Relaxed crystal structures

Li2NiP (P63/mmc), relaxed in r2SCAN:
{"group": "P6_3/mmc", "cell": {"a": 3.824, "c": 8.047}, "sites": [["Li", "4f", "1/3", "2/3", 0.5825], ["Ni", "2b", 0, 0, 0.25], ["P", "2c", "1/3", "2/3", 0.25]]}

Fe2NiPd (P4/mmm), relaxed in PBE:
{"group": "P4/mmm", "cell": {"a": 3.676, "c": 3.735}, "sites": [["Pd", "1a", 0, 0, 0], ["Ni", "1c", 0.5, 0.5, 0], ["Fe", "2e", 0, 0.5, 0.5]]}

Fe2NiPd (I-4m2), relaxed in r2SCAN:
{"group": "I-4m2", "cell": {"a": 3.661, "c": 7.499}, "sites": [["Pd", "2a", 0, 0, 0], ["Fe", "2b", 0, 0, 0.5], ["Fe", "2c", 0, 0.5, 0.25], ["Ni", "2d", 0, 0.5, 0.75]]}

Fe2NiPd (Pmmm), relaxed in r2SCAN:
{"group": "Pmmm", "cell": {"a": 2.633, "b": 5.236, "c": 3.62}, "sites": [["Ni", "1a", 0, 0, 0], ["Pd", "1e", 0, 0.5, 0], ["Fe", "2p", 0.5, 0.2316, 0.5]]}

Fe2NiPd (I4/mmm), relaxed in r2SCAN:
{"group": "I4/mmm", "cell": {"a": 3.671, "c": 7.4}, "sites": [["Pd", "2a", 0, 0, 0], ["Ni", "2b", 0, 0, 0.5], ["Fe", "4d", 0, 0.5, 0.25]]}

Fe2NiAl (F-43m), relaxed in PBE:
{"group": "F-43m", "cell": {"a": 5.737}, "sites": [["Al", "4a", 0, 0, 0], ["Fe", "4b", 0.5, 0.5, 0.5], ["Fe", "4c", 0.25, 0.25, 0.25], ["Ni", "4d", 0.75, 0.75, 0.75]]}
